Relaxed crystal structures

Cs2GeI2Cl4 (I4/mmm), relaxed in r2SCAN:
{"group": "I4/mmm", "cell": {"a": 7.962, "c": 9.915}, "sites": [["Cs", "4d", 0, 0.5, 0.25], ["Ge", "2a", 0, 0, 0], ["I", "4e", 0, 0, 0.2746], ["Cl", "8h", 0.2076, 0.2076, 0]]}

LiAgGeF6 (P-31c), relaxed in r2SCAN:
{"group": "P-31c", "cell": {"a": 5.09, "c": 10.406}, "sites": [["Li", "2c", "1/3", "2/3", 0.25], ["Ag", "2b", 0, 0, 0], ["Ge", "2d", "2/3", "1/3", 0.25], ["F", "12i", 0.0308, 0.3858, 0.6516]]}
